Relaxed structures from a DFT study of SiH4 adsorbed on a free monolayer of MoS2, with one top S in 16 missing

They can include metastable forms and reference structures, such as a clean host or a free molecule. Learned potentials proposed many of the starting structures, and made any amorphous part.

A slab (H4Mo16S31Si), relaxed in r2SCAN+rVV10 with the first atom held:
52
Lattice="12.6927 0 0 -6.3464 10.9922 0 0 0 20" pbc="T T F"
S 1.587 0.916 5.052
S 4.768 6.427 5.05
S 7.895 6.427 5.05
S 6.331 9.179 5.003
S 4.748 0.935 5.099
S 7.915 0.935 5.1
S 11.076 0.916 5.052
S -0.014 3.68 5.076
S 3.167 3.676 5.088
S 6.332 3.677 5.096
S 9.496 3.676 5.088
S -1.603 6.432 5.076
S 1.574 6.432 5.076
S -3.196 9.201 5.053
S -0.015 9.19 5.091
S 3.166 9.201 5.053
Mo -0.015 1.819 6.607
Mo 3.153 1.84 6.643
Mo 9.51 1.84 6.644
Mo -1.606 4.596 6.632
Mo 1.577 4.596 6.632
Mo 4.75 4.609 6.639
Mo 7.913 4.609 6.64
Mo -3.215 7.362 6.607
Mo -0.015 7.352 6.633
Mo 3.185 7.362 6.607
Mo 6.332 7.401 6.569
Mo -4.823 10.067 6.571
Mo -1.614 10.095 6.644
Mo 1.584 10.095 6.645
Mo 4.793 10.067 6.571
Mo 6.331 1.849 6.657
S 1.526 0.864 8.162
S 4.734 0.929 8.208
S 7.928 0.93 8.209
S 11.137 0.864 8.162
S -0.015 3.661 8.172
S 3.156 3.685 8.196
S 6.332 3.696 8.195
S 9.508 3.685 8.195
S -1.621 6.441 8.172
S 1.591 6.441 8.172
S 4.784 6.504 8.162
S 7.879 6.504 8.162
S -3.273 9.174 8.163
S -0.015 9.174 8.198
S 3.243 9.174 8.163
H 6.128 2.183 11.065
H 7.724 4.003 11.136
H 5.349 4.469 11.246
Si 6.417 3.518 11.641
H 6.466 3.416 13.12

A slab (H4Mo16S31Si), relaxed in r2SCAN+rVV10 with the first atom held:
52
Lattice="12.6927 0 0 -6.3464 10.9922 0 0 0 20" pbc="T T F"
S 1.587 0.916 5.052
S 6.331 9.178 5.003
S 4.746 0.936 5.1
S 7.913 0.937 5.097
S 11.076 0.916 5.05
S -0.016 3.68 5.076
S 3.167 3.677 5.09
S 6.33 3.68 5.099
S 9.494 3.678 5.089
S -1.605 6.432 5.077
S 1.573 6.432 5.077
S 4.767 6.427 5.052
S 7.894 6.426 5.053
S -3.197 9.201 5.053
S -0.017 9.189 5.089
S 3.166 9.2 5.051
Mo -0.015 1.819 6.606
Mo 3.152 1.84 6.645
Mo 9.51 1.84 6.642
Mo -1.607 4.596 6.633
Mo 1.575 4.596 6.633
Mo 4.75 4.609 6.644
Mo 7.91 4.608 6.644
Mo -3.216 7.362 6.608
Mo -0.016 7.352 6.633
Mo 3.184 7.363 6.607
Mo 6.331 7.402 6.571
Mo -4.823 10.067 6.571
Mo -1.614 10.096 6.644
Mo 1.582 10.094 6.641
Mo 4.791 10.067 6.569
Mo 6.329 1.852 6.657
S 1.525 0.864 8.163
S 4.735 0.929 8.209
S 7.927 0.928 8.197
S 11.136 0.863 8.161
S -0.016 3.66 8.173
S 3.154 3.685 8.197
S 6.33 3.695 8.207
S 9.507 3.683 8.198
S -1.621 6.441 8.173
S 1.59 6.442 8.173
S 4.782 6.506 8.163
S 7.878 6.505 8.163
S -3.273 9.175 8.163
S -0.015 9.175 8.197
S 3.241 9.176 8.162
H 9.504 1.372 11.021
H 7.262 2.282 11.121
H 1.264 10.886 11.329
Si 8.167 1.231 11.646
H 8.293 1.379 13.116

A slab (H4Mo16S31Si), relaxed in r2SCAN+rVV10 with the first atom held:
52
Lattice="12.6927 0 0 -6.3464 10.9922 0 0 0 20" pbc="T T F"
S 1.587 0.916 5.052
S 6.33 9.176 5.002
S 4.749 0.935 5.103
S 7.914 0.936 5.103
S 11.075 0.915 5.053
S -0.015 3.679 5.078
S 3.168 3.675 5.093
S 6.331 3.676 5.104
S 9.494 3.675 5.093
S -1.604 6.43 5.078
S 1.574 6.429 5.078
S 4.768 6.423 5.054
S 7.895 6.424 5.054
S -3.195 9.198 5.052
S -0.014 9.188 5.091
S 3.166 9.199 5.053
Mo -0.015 1.817 6.609
Mo 3.153 1.837 6.646
Mo 9.51 1.838 6.647
Mo -1.606 4.594 6.635
Mo 1.576 4.594 6.635
Mo 4.751 4.606 6.647
Mo 7.911 4.607 6.647
Mo -3.215 7.359 6.609
Mo -0.015 7.35 6.634
Mo 3.185 7.36 6.609
Mo 6.331 7.4 6.571
Mo -4.824 10.066 6.568
Mo -1.612 10.094 6.645
Mo 1.584 10.094 6.645
Mo 4.793 10.065 6.571
Mo 6.331 1.848 6.663
S 1.525 0.86 8.164
S 4.734 0.925 8.212
S 7.929 0.926 8.211
S 11.137 0.861 8.164
S -0.015 3.658 8.175
S 3.154 3.682 8.199
S 6.331 3.693 8.211
S 9.508 3.683 8.2
S -1.62 6.44 8.175
S 1.591 6.44 8.174
S 4.783 6.505 8.164
S 7.878 6.505 8.164
S -3.275 9.174 8.156
S -0.014 9.172 8.197
S 3.243 9.173 8.164
H -3.295 7.533 10.979
H -1.649 9.31 11.009
H -3.99 9.821 11.363
Si -2.919 8.825 11.603
H -2.737 8.632 13.062
